Relaxed crystal structures

Pd16O (I-43m), relaxed in r2SCAN:
{"group": "I-43m", "cell": {"a": 7.951}, "sites": [["O", "2a", 0, 0, 0], ["Pd", "8c", 0.1427, 0.1427, 0.1427], ["Pd", "24g", 0.3791, 0.3791, 0.1258]]}

Pd16C (Im-3m), relaxed in r2SCAN:
{"group": "Im-3m", "cell": {"a": 7.908}, "sites": [["C", "2a", 0, 0, 0], ["Pd", "12e", 0.2556, 0, 0], ["Pd", "8c", 0.25, 0.25, 0.25], ["Pd", "12d", 0.25, 0, 0.5]]}

Pd5B (P21/c), relaxed in revTPSS:
{"group": "P2_1/c", "cell": {"a": 6.31, "b": 8.067, "c": 8.945, "beta": 134.69}, "sites": [["Pd", "4e", 0.002, 0.1255, 0.2461], ["Pd", "4e", 0.202, 0.6157, 0.651], ["Pd", "4e", 0.2063, 0.1291, 0.653], ["Pd", "4e", 0.385, 0.1247, 0.0384], ["Pd", "4e", 0.4055, 0.6259, 0.0461], ["B", "4e", 0.2143, 0.6318, 0.1586]]}
